Relaxed surfaces of Mg8V5O16 (P1)

Miller indices refer to the conventional cell with roughly a = 6.0 Å, b = 6.1 Å, c = 10.3 Å, alpha = 73.8°, beta = 73.6°, gamma = 60.1°. A slab's termination, or an adsorbate's site, needn't be the most stable one. Unless it was free, the lattice is the bulk crystal's, which may come from another functional.

A (112) slab (32 Mg, 64 O and 20 V atoms), relaxed in r2SCAN+U with the first 58 atoms held:
116
Lattice="5.9606 0 0 -0.21 23.744 0 0 0 21.8805" pbc="T T F"
O 1.583 1.211 8.585
O 4.263 1.211 8.621
O 1.478 13.083 8.585
O 4.158 13.083 8.621
Mg 2.909 5.738 8.717
Mg 5.895 5.74 8.718
O 1.473 7.153 8.662
O 4.35 7.178 8.659
Mg 2.887 8.712 8.674
V 2.848 11.679 8.683
Mg 2.804 17.61 8.717
Mg 5.79 17.612 8.718
O 1.368 19.025 8.662
O 4.245 19.05 8.659
Mg 2.782 20.584 8.674
V 2.743 23.551 8.683
Mg 2.912 2.763 8.765
O 1.476 4.309 8.799
O 4.349 4.295 8.773
O 1.535 10.279 8.818
O 4.211 10.263 8.832
Mg 2.807 14.635 8.765
O 1.371 16.181 8.799
O 4.244 16.168 8.773
O 4.106 22.135 8.832
O 1.43 22.151 8.818
Mg 5.927 1.328 9.679
Mg 5.822 13.2 9.679
O 2.95 5.728 10.749
O 2.837 11.617 10.668
O 2.845 17.6 10.749
O 2.732 23.489 10.668
O 2.844 2.918 10.777
V 1.444 4.221 10.787
V 4.359 4.294 10.764
O -0.035 5.777 10.794
Mg 1.443 7.25 10.801
Mg 4.425 7.281 10.783
O 2.933 8.739 10.803
O -0.029 8.785 10.841
V 1.365 10.242 10.824
V 4.414 10.288 10.798
O 5.81 11.611 10.828
O 2.739 14.79 10.777
V 1.339 16.093 10.787
V 4.254 16.166 10.764
O -0.14 17.649 10.794
Mg 1.338 19.122 10.801
Mg 4.32 19.153 10.783
O 2.828 20.611 10.803
O -0.134 20.657 10.841
V 1.26 22.114 10.824
V 4.309 22.16 10.798
O 5.705 23.483 10.828
O 5.836 2.899 10.875
O 5.731 14.771 10.875
Mg 2.955 1.295 11.901
Mg 2.85 13.167 11.901
O 5.885 2.682 6.411
O 5.779 14.553 6.412
O 5.885 8.431 6.507
O 5.777 20.303 6.508
O 5.906 0.001 6.574
V 1.4 1.228 6.633
O 2.905 5.666 6.604
O 2.903 8.368 6.622
O 5.8 11.872 6.576
V 1.292 13.103 6.634
O 2.803 17.538 6.604
O 2.796 20.239 6.621
O 2.937 0.055 6.675
V 4.462 1.222 6.663
O 2.913 2.761 6.658
Mg 1.389 4.186 6.747
Mg 4.424 4.19 6.73
O 5.888 5.664 6.654
V 1.407 7.242 6.674
V 4.401 7.246 6.676
O 2.831 11.926 6.673
V 4.355 13.091 6.664
O 2.807 14.633 6.659
Mg 1.287 16.06 6.746
Mg 4.321 16.06 6.731
O 5.786 17.536 6.654
V 1.298 19.116 6.674
V 4.291 19.116 6.675
Mg 5.848 10.118 7.622
Mg 5.743 21.991 7.621
V 5.916 2.675 12.735
O 1.281 4.343 12.745
O 4.494 4.383 12.72
V 5.816 14.547 12.734
O 1.172 16.211 12.747
O 4.387 16.26 12.717
O 4.464 10.138 12.778
O 1.332 10.159 12.796
Mg -0.09 11.697 12.849
O 1.226 22.032 12.796
O 4.359 22.011 12.777
Mg -0.199 23.57 12.849
O 1.269 1.487 12.94
Mg 2.914 5.703 12.87
Mg 5.885 5.825 12.872
O 1.445 7.229 12.902
O 4.395 7.241 12.896
Mg -0.075 8.704 12.874
Mg 2.906 8.824 12.886
O 1.166 13.355 12.941
Mg 2.81 17.577 12.87
Mg 5.779 17.697 12.873
O 1.341 19.1 12.902
O 4.29 19.115 12.896
Mg -0.18 20.576 12.874
Mg 2.802 20.696 12.886
O 4.635 1.502 12.962
O 4.532 13.379 12.962

A (112) slab (32 Mg, 64 O and 20 V atoms), relaxed in r2SCAN+U with the first 30 atoms held:
116
Lattice="5.9606 0 0 -0.21 23.744 0 0 0 21.8805" pbc="T T F"
O 5.885 2.682 6.415
O 5.779 14.553 6.416
O 5.885 8.431 6.511
O 5.777 20.303 6.512
O 5.906 0.001 6.578
V 1.4 1.228 6.637
O 2.905 5.666 6.608
O 2.903 8.368 6.626
O 5.8 11.872 6.58
V 1.292 13.103 6.638
O 2.803 17.538 6.608
O 2.796 20.239 6.625
O 2.937 0.055 6.679
V 4.462 1.222 6.667
O 2.913 2.761 6.663
Mg 4.424 4.19 6.734
O 5.888 5.664 6.658
V 1.407 7.242 6.678
V 4.401 7.246 6.68
O 2.831 11.926 6.678
V 4.355 13.091 6.668
O 2.807 14.633 6.663
Mg 4.321 16.06 6.735
O 5.786 17.536 6.658
V 1.298 19.116 6.678
V 4.291 19.116 6.68
Mg 1.389 4.186 6.751
Mg 1.287 16.06 6.75
Mg 5.848 10.118 7.627
Mg 5.743 21.991 7.626
O 1.608 1.202 8.62
O 4.281 1.241 8.618
Mg 2.853 8.726 8.611
O 1.502 13.074 8.62
O 4.175 13.113 8.618
Mg 2.748 20.598 8.611
Mg 2.898 5.727 8.721
Mg 5.871 5.743 8.718
O 1.464 7.138 8.674
O 4.318 7.151 8.674
V 2.855 11.671 8.708
Mg 2.793 17.599 8.721
Mg 5.766 17.615 8.718
O 1.359 19.01 8.674
O 4.212 19.023 8.674
V 2.751 23.543 8.708
Mg 2.923 2.751 8.782
O 1.461 4.295 8.807
O 4.336 4.308 8.798
O 1.488 10.259 8.784
O 4.194 10.291 8.754
Mg 2.817 14.623 8.782
O 1.356 16.167 8.807
O 4.232 16.179 8.798
O 1.383 22.131 8.784
O 4.089 22.163 8.754
Mg 5.922 1.307 9.67
Mg 5.817 13.178 9.67
O 5.872 5.755 10.748
Mg 1.369 7.309 10.706
Mg 4.393 7.326 10.703
O 2.886 8.773 10.743
O 2.776 11.645 10.712
O 5.767 17.627 10.748
Mg 1.264 19.181 10.706
Mg 4.288 19.198 10.703
O 2.781 20.645 10.742
O 2.671 23.517 10.712
O 2.894 2.947 10.797
V 1.426 4.239 10.816
V 4.361 4.248 10.828
O 2.881 5.783 10.81
O 5.857 8.783 10.799
V 1.309 10.244 10.792
V 4.342 10.314 10.772
O 5.748 11.606 10.824
O 2.788 14.819 10.797
V 1.321 16.111 10.816
V 4.256 16.12 10.828
O 2.775 17.655 10.81
O 5.752 20.655 10.798
V 1.204 22.116 10.792
V 4.237 22.186 10.772
O 5.643 23.479 10.823
O 5.871 2.863 10.891
O 5.765 14.735 10.891
Mg 2.919 1.352 12.003
Mg 2.814 13.223 12.003
O 4.399 10.154 12.716
O 4.294 22.026 12.715
V 5.904 2.697 12.76
O 1.252 4.36 12.762
O 4.49 4.397 12.757
Mg 2.886 5.764 12.85
Mg 5.856 5.863 12.843
Mg 5.827 8.712 12.841
Mg 2.842 8.824 12.843
O 1.266 10.16 12.768
Mg 5.833 11.713 12.837
V 5.8 14.569 12.76
O 1.146 16.231 12.762
O 4.385 16.27 12.757
Mg 2.781 17.636 12.85
Mg 5.75 17.735 12.843
Mg 5.722 20.584 12.841
Mg 2.737 20.696 12.843
O 1.161 22.032 12.767
Mg 5.728 23.585 12.836
O 1.39 7.267 12.867
O 4.353 7.275 12.87
O 1.285 19.14 12.867
O 4.248 19.148 12.87
O 1.242 1.49 13.001
O 4.621 1.524 13.002
O 1.138 13.361 13.001
O 4.516 13.396 13.001

A (112) slab (32 Mg, 64 O and 20 V atoms), relaxed in r2SCAN+U with the first 30 atoms held:
116
Lattice="5.9606 0 0 -0.21 23.744 0 0 0 21.8805" pbc="T T F"
O 1.269 1.487 6.436
O 4.635 1.502 6.415
O 1.166 13.355 6.436
O 4.532 13.379 6.415
Mg 2.914 5.703 6.506
Mg 5.885 5.825 6.504
O 1.445 7.229 6.474
O 4.395 7.241 6.48
Mg -0.075 8.704 6.503
Mg 2.906 8.824 6.49
Mg -0.09 11.697 6.527
Mg 2.81 17.577 6.506
Mg 5.779 17.697 6.504
O 1.341 19.1 6.474
O 4.29 19.115 6.48
Mg -0.18 20.576 6.503
Mg 2.802 20.696 6.49
Mg -0.199 23.57 6.527
V 5.916 2.675 6.641
O 1.281 4.343 6.632
O 4.464 10.138 6.599
O 1.332 10.159 6.581
V 5.816 14.547 6.642
O 1.172 16.211 6.63
O 1.226 22.032 6.58
O 4.359 22.011 6.599
O 4.494 4.383 6.657
O 4.387 16.26 6.659
Mg 2.955 1.295 7.475
Mg 2.85 13.167 7.475
O 5.893 2.852 8.508
O -0.051 8.753 8.548
O 5.794 11.573 8.544
O 5.788 14.724 8.509
O -0.156 20.625 8.547
O 5.689 23.445 8.544
O 2.921 2.932 8.601
V 1.452 4.225 8.571
V 4.388 4.238 8.568
O 5.903 5.742 8.628
O 2.91 5.767 8.567
Mg 1.415 7.282 8.644
Mg 4.43 7.298 8.648
O 2.937 8.754 8.619
V 1.352 10.211 8.575
V 4.4 10.265 8.581
O 2.815 14.804 8.601
V 1.346 16.097 8.571
V 4.282 16.11 8.568
O 2.804 17.639 8.567
O 5.799 17.614 8.628
Mg 1.31 19.154 8.644
Mg 4.325 19.17 8.648
O 2.832 20.626 8.619
V 1.247 22.083 8.575
V 4.295 22.138 8.581
O 2.824 11.596 8.691
O 2.719 23.468 8.691
Mg 0.007 1.273 9.695
Mg -0.098 13.145 9.695
Mg 2.961 2.733 10.592
O 1.488 4.283 10.575
O 4.365 4.299 10.586
O 1.525 10.24 10.606
O 4.236 10.28 10.649
Mg 2.856 14.605 10.592
O 1.382 16.155 10.574
O 4.259 16.172 10.587
O 1.42 22.112 10.606
O 4.131 22.152 10.649
O 1.659 1.175 10.734
Mg 2.921 5.717 10.653
Mg 5.899 5.745 10.655
O 1.491 7.127 10.704
O 4.34 7.141 10.703
V 2.916 11.628 10.678
O 1.555 13.047 10.734
Mg 2.816 17.589 10.653
Mg 5.794 17.617 10.655
O 1.385 18.999 10.705
O 4.235 19.013 10.703
V 2.81 23.5 10.678
O 4.33 1.224 10.753
Mg 2.884 8.697 10.783
O 4.225 13.096 10.754
Mg 2.779 20.569 10.783
Mg -0.06 10.116 11.833
Mg -0.165 21.988 11.833
Mg 1.416 4.162 12.61
Mg 4.455 4.162 12.614
Mg 1.31 16.034 12.61
Mg 4.35 16.034 12.614
O 2.993 0.061 12.657
V 1.466 1.228 12.707
V 4.533 1.226 12.703
O 2.946 2.751 12.703
O 5.905 5.652 12.72
V 1.412 7.202 12.712
V 4.409 7.207 12.706
O 2.888 11.933 12.657
V 1.361 13.099 12.707
V 4.428 13.098 12.703
O 2.841 14.623 12.703
O 5.8 17.524 12.72
V 1.306 19.074 12.712
V 4.303 19.079 12.706
O 0.01 0.005 12.829
O 2.923 5.646 12.768
O 2.911 8.331 12.794
O -0.095 11.877 12.829
O 2.818 17.518 12.768
O 2.805 20.203 12.794
O -0.067 8.396 12.88
O -0.172 20.268 12.88
O -0.023 2.685 12.951
O -0.128 14.557 12.951

A (112) slab with H added as an adsorbate (1 H, 32 Mg, 64 O and 20 V atoms, net moment 0.6 μB), relaxed in r2SCAN+U with the first 30 atoms held:
117
Lattice="5.9606 0 0 -0.21 23.744 0 0 0 21.8805" pbc="T T F"
O 1.269 1.487 6.436
O 4.635 1.502 6.415
O 1.166 13.355 6.436
O 4.532 13.379 6.415
Mg 2.914 5.703 6.506
Mg 5.885 5.825 6.504
O 1.445 7.229 6.474
O 4.395 7.241 6.48
Mg -0.075 8.704 6.503
Mg 2.906 8.824 6.49
Mg -0.09 11.697 6.527
Mg 2.81 17.577 6.506
Mg 5.779 17.697 6.504
O 1.341 19.1 6.474
O 4.29 19.115 6.48
Mg -0.18 20.576 6.503
Mg 2.802 20.696 6.49
Mg -0.199 23.57 6.527
V 5.916 2.675 6.641
O 1.281 4.343 6.632
O 4.464 10.138 6.599
O 1.332 10.159 6.581
V 5.816 14.547 6.642
O 1.172 16.211 6.63
O 1.226 22.032 6.58
O 4.359 22.011 6.599
O 4.494 4.383 6.657
O 4.387 16.26 6.659
Mg 2.955 1.295 7.475
Mg 2.85 13.167 7.475
O 5.886 2.861 8.508
O -0.057 8.766 8.547
O 5.791 11.581 8.535
O 5.792 14.731 8.511
O -0.14 20.594 8.55
O 5.723 23.472 8.536
O 2.91 2.935 8.612
V 1.445 4.231 8.573
V 4.377 4.237 8.574
O 2.903 5.777 8.567
O 5.896 5.753 8.627
Mg 1.409 7.279 8.647
Mg 4.425 7.292 8.65
O 2.935 8.765 8.614
V 1.351 10.213 8.573
V 4.395 10.267 8.583
O 2.817 14.811 8.609
V 1.354 16.096 8.563
V 4.281 16.106 8.562
O 2.807 17.649 8.584
O 5.801 17.612 8.64
Mg 1.311 19.184 8.602
Mg 4.336 19.197 8.608
O 2.83 20.584 8.619
V 1.281 22.126 8.577
V 4.332 22.151 8.6
O 2.831 11.598 8.673
O 2.748 23.457 8.673
Mg 0.001 1.288 9.706
Mg -0.097 13.13 9.703
Mg 2.917 2.755 10.618
O 1.467 4.306 10.577
O 4.349 4.315 10.59
O 1.525 10.252 10.604
O 4.255 10.278 10.63
Mg 2.852 14.597 10.609
O 1.393 16.178 10.594
O 4.25 16.189 10.605
Mg 5.801 17.541 10.637
Mg 2.819 17.578 10.633
O 1.398 22.086 10.613
O 4.162 22.107 10.612
Mg 2.909 5.727 10.659
Mg 5.887 5.749 10.66
O 1.482 7.144 10.703
O 4.332 7.154 10.702
V 2.91 11.628 10.677
Mg 2.789 20.654 10.699
V 2.759 23.556 10.736
O 1.605 1.228 10.797
O 4.329 1.281 10.788
Mg 2.887 8.698 10.784
O 1.544 13.082 10.753
O 4.23 13.126 10.765
O 1.391 19.01 10.759
O 4.243 19.015 10.754
Mg -0.063 10.097 11.827
Mg -0.195 22.057 11.805
Mg 1.385 4.157 12.622
Mg 4.428 4.16 12.63
Mg 1.296 16.008 12.629
Mg 4.367 16.004 12.632
V 1.264 19.043 12.63
V 4.366 19.041 12.625
V 4.512 1.261 12.675
O 2.905 2.788 12.715
O 5.889 5.665 12.723
V 1.409 7.206 12.714
V 4.399 7.211 12.71
O 2.896 11.953 12.7
V 1.365 13.082 12.722
V 4.436 13.086 12.702
O 2.835 14.675 12.721
O 5.802 17.5 12.693
O 3.005 0.057 12.83
V 1.449 1.212 12.775
O 2.906 5.671 12.77
O 2.904 8.347 12.792
O -0.086 11.87 12.833
O 2.816 17.668 12.843
O 2.815 20.4 12.75
O -0.074 8.401 12.888
O -0.169 20.265 12.93
O -0.186 23.721 12.872
O 5.898 2.694 12.996
O 5.828 14.569 12.977
H 2.819 21.281 13.153

A (112) slab with H added as an adsorbate (1 H, 32 Mg, 64 O and 20 V atoms, net moment 0.8 μB), relaxed in r2SCAN+U with the first 30 atoms held:
117
Lattice="5.9606 0 0 -0.21 23.744 0 0 0 21.8805" pbc="T T F"
O 1.269 1.487 6.436
O 4.635 1.502 6.415
O 1.166 13.355 6.436
O 4.532 13.379 6.415
Mg 2.914 5.703 6.506
Mg 5.885 5.825 6.504
O 1.445 7.229 6.474
O 4.395 7.241 6.48
Mg -0.075 8.704 6.503
Mg 2.906 8.824 6.49
Mg -0.09 11.697 6.527
Mg 2.81 17.577 6.506
Mg 5.779 17.697 6.504
O 1.341 19.1 6.474
O 4.29 19.115 6.48
Mg -0.18 20.576 6.503
Mg 2.802 20.696 6.49
Mg -0.199 23.57 6.527
V 5.916 2.675 6.641
O 1.281 4.343 6.632
O 4.464 10.138 6.599
O 1.332 10.159 6.581
V 5.816 14.547 6.642
O 1.172 16.211 6.63
O 1.226 22.032 6.58
O 4.359 22.011 6.599
O 4.494 4.383 6.657
O 4.387 16.26 6.659
Mg 2.955 1.295 7.475
Mg 2.85 13.167 7.475
O 5.885 2.861 8.508
O -0.055 8.766 8.549
O 5.792 11.578 8.537
O 5.801 14.728 8.511
O -0.142 20.593 8.547
O 5.721 23.47 8.536
O 2.909 2.935 8.612
V 1.445 4.23 8.574
V 4.375 4.235 8.575
O 2.902 5.779 8.568
O 5.895 5.755 8.628
Mg 1.41 7.274 8.649
O 2.938 8.766 8.62
V 1.349 10.21 8.574
V 4.396 10.263 8.579
O 2.828 14.811 8.606
V 1.363 16.095 8.56
V 4.294 16.109 8.561
O -0.151 17.609 8.638
O 2.818 17.641 8.58
Mg 1.313 19.184 8.614
Mg 4.336 19.197 8.604
O 2.827 20.581 8.615
V 1.278 22.124 8.575
V 4.325 22.147 8.601
Mg 4.425 7.287 8.651
O 2.828 11.601 8.684
O 2.744 23.455 8.672
Mg -0.004 1.284 9.704
Mg -0.086 13.131 9.699
Mg 2.913 2.748 10.617
O 1.465 4.306 10.577
O 4.348 4.315 10.59
O 1.528 10.255 10.607
O 4.25 10.286 10.648
Mg 2.872 14.596 10.6
O 1.408 16.166 10.594
O 4.278 16.194 10.605
Mg -0.126 17.562 10.631
Mg 2.824 17.58 10.636
O 1.391 22.077 10.614
O 4.146 22.089 10.611
Mg 2.908 5.724 10.662
Mg 5.886 5.744 10.663
O 1.48 7.144 10.705
O 4.33 7.155 10.705
V 2.922 11.62 10.673
O 1.561 13.075 10.747
Mg 2.767 20.634 10.692
V 2.751 23.547 10.738
O 1.6 1.226 10.795
O 4.325 1.277 10.785
Mg 2.885 8.691 10.789
O 4.242 13.118 10.76
O 1.415 18.995 10.756
O 4.254 19.014 10.752
Mg -0.057 10.094 11.839
Mg 5.75 22.056 11.783
Mg 1.382 4.145 12.623
Mg 4.426 4.151 12.632
Mg 1.347 16.006 12.621
Mg 4.391 16.006 12.619
V 4.344 19.02 12.615
V 4.502 1.259 12.671
O 2.902 2.786 12.712
O 5.887 5.663 12.725
V 1.408 7.2 12.718
V 4.397 7.205 12.713
O 2.904 11.946 12.675
V 1.373 13.085 12.714
V 4.442 13.09 12.701
O 2.866 14.658 12.718
O -0.098 17.537 12.72
V 1.231 19.061 12.707
O 2.994 0.045 12.834
V 1.439 1.198 12.772
O 2.905 5.671 12.772
O 2.901 8.346 12.795
O -0.079 11.877 12.837
O 2.875 17.617 12.809
O 2.774 20.361 12.785
O 5.885 8.4 12.891
O 5.756 20.27 12.907
O -0.189 23.706 12.862
O 5.895 2.69 12.997
O -0.104 14.581 12.969
H 2.843 21.222 13.225

A (112) slab with H added as an adsorbate (1 H, 32 Mg, 64 O and 20 V atoms, net moment 1 μB), relaxed in r2SCAN+U with the first 30 atoms held:
117
Lattice="5.9606 0 0 -0.21 23.744 0 0 0 21.8805" pbc="T T F"
O 5.885 2.682 6.415
O 5.779 14.553 6.416
O 5.885 8.431 6.511
O 5.777 20.303 6.512
O 5.906 0.001 6.578
V 1.4 1.228 6.637
O 2.905 5.666 6.608
O 2.903 8.368 6.626
O 5.8 11.872 6.58
V 1.292 13.103 6.638
O 2.803 17.538 6.608
O 2.796 20.239 6.625
O 2.937 0.055 6.679
V 4.462 1.222 6.667
O 2.913 2.761 6.663
Mg 4.424 4.19 6.734
O 5.888 5.664 6.658
V 1.407 7.242 6.678
V 4.401 7.246 6.68
O 2.831 11.926 6.678
V 4.355 13.091 6.668
O 2.807 14.633 6.663
Mg 4.321 16.06 6.735
O 5.786 17.536 6.658
V 1.298 19.116 6.678
V 4.291 19.116 6.68
Mg 1.389 4.186 6.751
Mg 1.287 16.06 6.75
Mg 5.848 10.118 7.627
Mg 5.743 21.991 7.626
O 1.604 1.2 8.619
O 4.28 1.24 8.618
Mg 2.856 8.727 8.622
O 1.471 13.118 8.628
O 4.173 13.117 8.642
Mg 2.752 20.595 8.609
Mg 2.891 5.724 8.724
Mg 5.861 5.737 8.717
O 1.451 7.128 8.684
O 4.314 7.137 8.686
V 2.822 11.699 8.722
Mg 2.799 17.604 8.718
Mg 5.772 17.621 8.714
O 1.363 19.015 8.676
O 4.217 19.03 8.676
V 2.751 23.538 8.706
Mg 2.918 2.741 8.778
O 1.453 4.289 8.811
O 4.329 4.3 8.804
O 1.46 10.211 8.848
O 4.231 10.226 8.799
Mg 2.818 14.613 8.769
O 1.362 16.185 8.821
O 4.239 16.194 8.803
O 1.383 22.129 8.785
O 4.092 22.16 8.757
Mg 5.921 1.292 9.667
Mg 5.815 13.141 9.684
Mg 1.339 7.29 10.704
Mg 4.37 7.302 10.717
V 4.363 10.274 10.702
Mg 1.27 19.179 10.705
Mg 4.293 19.196 10.701
O 2.784 20.642 10.745
O 2.673 23.509 10.715
O 2.882 2.93 10.799
V 1.414 4.219 10.811
V 4.348 4.228 10.826
O 5.858 5.749 10.761
O 2.868 5.759 10.827
O 2.857 8.701 10.791
V 1.353 10.243 10.813
O 2.807 14.835 10.794
V 1.33 16.109 10.805
V 4.276 16.124 10.816
O 5.778 17.631 10.753
O 2.784 17.655 10.812
O 5.755 20.651 10.801
V 1.206 22.11 10.792
V 4.238 22.178 10.773
O 5.645 23.471 10.828
O 5.858 2.845 10.893
O 5.795 8.795 10.933
O 2.863 11.564 10.873
O 5.837 11.607 10.902
O 5.779 14.731 10.896
Mg 2.915 1.33 12.003
Mg 2.912 13.274 11.995
O 4.296 22.018 12.721
V 5.9 2.668 12.762
O 1.236 4.323 12.768
O 4.471 4.369 12.763
Mg 2.796 8.659 12.844
Mg 0.1 11.783 12.846
V -0.1 14.602 12.763
O 1.167 16.239 12.77
O 4.412 16.257 12.759
Mg 2.796 17.632 12.848
Mg 5.761 17.738 12.843
Mg 5.727 20.578 12.842
Mg 2.74 20.69 12.845
O 1.164 22.025 12.771
Mg 5.728 23.563 12.841
Mg 2.865 5.686 12.868
Mg 5.834 5.818 12.853
O 1.365 7.2 12.912
O 4.338 7.255 12.924
Mg 5.855 8.662 12.948
O 1.305 10.098 12.878
O 1.293 19.138 12.869
O 4.254 19.141 12.873
O 1.239 1.469 13.005
O 4.613 1.504 13.011
O 4.381 10.164 12.997
O 1.253 13.416 13.023
O 4.62 13.364 13.038
H 3.739 10.774 13.381

A (112) slab with H added as an adsorbate (1 H, 32 Mg, 64 O and 20 V atoms, net moment 0.8 μB), relaxed in r2SCAN+U with the first 30 atoms held:
117
Lattice="5.9606 0 0 -0.21 23.744 0 0 0 21.8805" pbc="T T F"
O 5.885 2.682 6.415
O 5.779 14.553 6.416
O 5.885 8.431 6.511
O 5.777 20.303 6.512
O 5.906 0.001 6.578
V 1.4 1.228 6.637
O 2.905 5.666 6.608
O 2.903 8.368 6.626
O 5.8 11.872 6.58
V 1.292 13.103 6.638
O 2.803 17.538 6.608
O 2.796 20.239 6.625
O 2.937 0.055 6.679
V 4.462 1.222 6.667
O 2.913 2.761 6.663
Mg 4.424 4.19 6.734
O 5.888 5.664 6.658
V 1.407 7.242 6.678
V 4.401 7.246 6.68
O 2.831 11.926 6.678
V 4.355 13.091 6.668
O 2.807 14.633 6.663
Mg 4.321 16.06 6.735
O 5.786 17.536 6.658
V 1.298 19.116 6.678
V 4.291 19.116 6.68
Mg 1.389 4.186 6.751
Mg 1.287 16.06 6.75
Mg 5.848 10.118 7.627
Mg 5.743 21.991 7.626
O 1.606 1.209 8.619
O 4.286 1.242 8.618
Mg 2.895 8.726 8.62
O 1.465 13.112 8.627
O 4.178 13.141 8.627
Mg 2.751 20.599 8.611
Mg 2.917 5.724 8.724
Mg 5.894 5.737 8.719
O 1.486 7.132 8.685
O 4.345 7.142 8.687
V 2.848 11.704 8.709
Mg 2.788 17.606 8.719
Mg 5.761 17.623 8.714
O 1.356 19.015 8.676
O 4.21 19.026 8.678
V 2.749 23.54 8.706
Mg 2.931 2.74 8.777
O 1.479 4.293 8.813
O 4.354 4.304 8.805
O 1.479 10.203 8.806
O 4.239 10.242 8.839
Mg 2.803 14.619 8.769
O 1.347 16.184 8.82
O 4.224 16.192 8.806
O 1.381 22.127 8.79
O 4.097 22.154 8.768
Mg 5.926 1.288 9.669
Mg 5.806 13.151 9.677
Mg 1.415 7.286 10.72
Mg 4.451 7.299 10.707
V 1.362 10.257 10.707
Mg 1.261 19.182 10.705
Mg 4.284 19.199 10.704
O 2.676 23.503 10.727
O 2.92 2.931 10.8
V 1.456 4.22 10.814
V 4.389 4.225 10.825
O 5.908 5.748 10.763
O 2.914 5.767 10.83
O 2.921 8.724 10.798
V 4.393 10.259 10.801
O 2.81 11.585 10.839
O 2.768 14.835 10.795
V 1.298 16.109 10.806
V 4.246 16.124 10.816
O 5.76 17.626 10.755
O 2.761 17.65 10.814
O 2.78 20.637 10.75
O 5.753 20.646 10.807
V 1.209 22.111 10.794
V 4.242 22.176 10.778
O 5.648 23.472 10.837
O 5.899 2.845 10.899
O -0.006 8.77 10.936
O 5.799 11.589 10.887
O 5.748 14.727 10.892
Mg 2.934 1.325 12.003
Mg 2.768 13.265 11.984
O 4.295 22.016 12.729
V 5.923 2.661 12.769
O 1.293 4.335 12.768
O 4.529 4.359 12.763
V 5.783 14.604 12.758
O 1.127 16.209 12.776
O 4.377 16.272 12.756
Mg 2.775 17.636 12.849
Mg 5.74 17.737 12.845
Mg 5.721 20.576 12.846
Mg 2.737 20.691 12.849
O 1.162 22.018 12.778
Mg 5.736 23.558 12.847
Mg 2.926 5.684 12.87
Mg 5.903 5.814 12.855
O 1.44 7.25 12.938
O 4.409 7.209 12.909
Mg 2.964 8.655 12.851
Mg 5.859 8.656 12.942
O 4.435 10.096 12.869
Mg 5.679 11.786 12.853
O 1.28 19.126 12.874
O 4.242 19.141 12.875
O 1.261 1.47 13.016
O 4.631 1.503 13.012
O 1.354 10.183 12.981
O 1.093 13.313 13.023
O 4.468 13.439 13.013
H 2.015 10.782 13.353

A (112) slab with H added as an adsorbate (1 H, 32 Mg, 64 O and 20 V atoms, net moment 1 μB), relaxed in r2SCAN+U with the first 30 atoms held:
117
Lattice="5.9606 0 0 -0.21 23.744 0 0 0 21.8805" pbc="T T F"
O 5.885 2.682 6.415
O 5.779 14.553 6.416
O 5.885 8.431 6.511
O 5.777 20.303 6.512
O 5.906 0.001 6.578
V 1.4 1.228 6.637
O 2.905 5.666 6.608
O 2.903 8.368 6.626
O 5.8 11.872 6.58
V 1.292 13.103 6.638
O 2.803 17.538 6.608
O 2.796 20.239 6.625
O 2.937 0.055 6.679
V 4.462 1.222 6.667
O 2.913 2.761 6.663
Mg 4.424 4.19 6.734
O 5.888 5.664 6.658
V 1.407 7.242 6.678
V 4.401 7.246 6.68
O 2.831 11.926 6.678
V 4.355 13.091 6.668
O 2.807 14.633 6.663
Mg 4.321 16.06 6.735
O 5.786 17.536 6.658
V 1.298 19.116 6.678
V 4.291 19.116 6.68
Mg 1.389 4.186 6.751
Mg 1.287 16.06 6.75
Mg 5.848 10.118 7.627
Mg 5.743 21.991 7.626
O 1.599 1.227 8.62
O 4.287 1.244 8.625
Mg 2.861 8.737 8.605
O 1.501 13.072 8.621
O 4.182 13.119 8.62
Mg 2.738 20.602 8.609
Mg 2.911 5.74 8.723
Mg 5.871 5.761 8.723
O 1.471 7.135 8.668
O 4.324 7.156 8.67
O 4.208 10.28 8.746
V 2.868 11.675 8.7
Mg 2.776 17.603 8.717
Mg 5.764 17.615 8.728
O 1.339 19.007 8.676
O 4.198 19.011 8.673
V 2.741 23.546 8.716
Mg 2.939 2.732 8.786
O 4.337 4.313 8.806
O 1.498 10.258 8.774
Mg 2.793 14.616 8.805
O 1.36 16.171 8.797
O 4.231 16.175 8.809
O 1.375 22.126 8.779
O 4.098 22.13 8.777
O 1.471 4.311 8.881
Mg 5.923 1.325 9.681
Mg 5.826 13.211 9.687
O 5.872 5.777 10.739
Mg 1.382 7.325 10.696
Mg 4.414 7.352 10.687
O 2.904 8.771 10.73
O 2.819 11.629 10.696
Mg 1.209 19.208 10.692
Mg 4.244 19.211 10.7
O 2.738 20.642 10.736
O 2.657 23.5 10.73
O -0.022 2.949 10.818
O 2.893 2.959 10.805
V 1.429 4.21 10.839
V 4.377 4.252 10.824
O 2.881 5.771 10.796
O 5.879 8.789 10.784
V 1.337 10.256 10.781
V 4.38 10.322 10.752
O 5.775 11.614 10.811
O 2.858 14.798 10.842
V 1.278 16.125 10.823
V 4.238 16.11 10.766
O 5.677 17.649 10.8
O 2.731 17.656 10.812
O 5.704 20.668 10.784
V 1.173 22.126 10.78
V 4.202 22.212 10.753
O 5.611 23.472 10.792
O 5.798 14.783 10.883
Mg 3.042 13.155 12.006
Mg 2.858 1.32 12.057
O 1.347 4.463 12.633
O 4.518 4.448 12.745
O 4.421 10.169 12.693
O 4.239 22.028 12.657
V 5.795 2.707 12.803
Mg 2.935 5.831 12.829
Mg 5.88 5.911 12.812
Mg 5.848 8.737 12.827
Mg 2.865 8.857 12.829
O 1.29 10.149 12.752
Mg -0.065 11.727 12.846
V 0.23 14.518 12.792
Mg 5.669 20.614 12.824
Mg 2.68 20.742 12.827
O 1.106 22.041 12.755
Mg 5.685 23.633 12.829
O 1.415 7.286 12.858
O 4.377 7.305 12.851
O 1.151 16.307 12.859
O 4.208 16.376 12.904
Mg 2.67 17.759 12.851
Mg 5.713 17.774 12.874
O 1.222 19.187 12.862
O 4.194 19.17 12.879
O 4.545 1.416 12.992
O 1.184 1.46 12.993
O 1.385 13.194 13.03
O 4.698 13.434 13.036
H 4.002 15.529 13.328
